Relaxed structures: Al0.125Ga0.875As/In0.1875Ga0.8125As on GaAs(001)

Each layer is strained to the substrate's lattice, and an alloy is one quasirandom cell.

A superlattice of the two layers (Al4As48Ga40In4), relaxed in r2SCAN:
96
Lattice="7.9917 0 0 0 7.9917 0 0 0 34.3886" pbc="T T T"
Ga 3.995 7.989 0.649
Al 7.991 7.989 0.65
Ga 0 3.997 0.657
Ga 3.996 3.997 0.692
As 1.996 0 2.069
As 5.996 0.001 2.069
As 1.991 3.995 2.088
As 6.002 3.993 2.089
Ga 1.997 1.994 3.499
Al 5.994 1.992 3.495
Ga 1.998 5.997 3.496
Ga 5.995 5.996 3.494
As 3.998 1.997 4.91
As 7.99 1.995 4.911
As 0 5.996 4.912
As 3.996 5.994 4.91
Ga 0.002 0 6.329
Ga 3.994 0 6.328
Ga 0.002 3.995 6.328
Ga 3.994 3.995 6.327
As 5.995 0 7.741
As 1.999 3.996 7.745
As 5.993 3.996 7.744
As 1.997 7.991 7.742
Ga 1.996 1.996 9.159
Ga 5.996 1.996 9.159
Ga 1.996 5.995 9.159
Ga 5.996 5.995 9.158
As 0 1.992 10.58
As 3.996 1.989 10.57
As 0.001 5.998 10.578
As 3.995 6.004 10.569
Ga 0 3.997 11.988
Ga 3.996 3.998 11.962
Ga 3.995 7.991 12.005
Al 7.99 7.989 12.002
As 1.994 0 13.425
As 5.998 0.002 13.425
As 2.015 3.995 13.386
As 5.976 3.993 13.386
Ga 2.013 2.016 14.826
Al 5.98 2.015 14.823
Ga 2.012 5.976 14.822
Ga 5.98 5.974 14.82
As 7.989 2.092 16.203
As 0 5.906 16.205
As 3.999 2 16.261
As 3.996 5.992 16.26
In 0.001 0.003 17.729
Ga 3.994 0 17.681
Ga 0.002 3.998 17.72
Ga 3.994 3.996 17.681
As 2.025 3.998 19.13
As 5.967 3.997 19.128
As 2.116 0.001 19.212
As 5.875 0.001 19.21
Ga 2.056 2.016 20.583
Ga 5.935 2.016 20.582
Ga 2.056 5.978 20.584
Ga 5.935 5.978 20.582
As 0 2 21.882
As -0.001 5.993 21.883
As 3.996 2.012 22.096
As 3.996 5.982 22.096
In 0 0.001 23.515
Ga 3.996 0.001 23.531
In 0 3.996 23.518
Ga 3.996 3.996 23.526
As 2.103 3.996 25.037
As 5.889 3.996 25.037
As 2.089 0 25.057
As 5.903 0 25.057
Ga 2.054 2.011 26.456
Ga 5.938 2.011 26.456
Ga 2.054 5.981 26.456
Ga 5.938 5.981 26.456
As 0 2.084 27.784
As 0 5.908 27.784
As 3.996 1.995 27.949
As 3.996 5.997 27.95
In 0 0 29.316
Ga 0 3.996 29.297
Ga 3.996 0 29.373
Ga 3.996 3.996 29.359
As 1.985 3.995 30.757
As 6.007 3.995 30.758
As 2.075 0 30.856
As 5.917 0 30.857
Ga 2.007 2.022 32.219
Ga 5.984 2.022 32.219
Ga 2.008 5.969 32.217
Ga 5.985 5.969 32.218
As 0 2 33.626
As 3.996 2.022 33.647
As 0.002 5.99 33.624
As 3.995 5.968 33.646
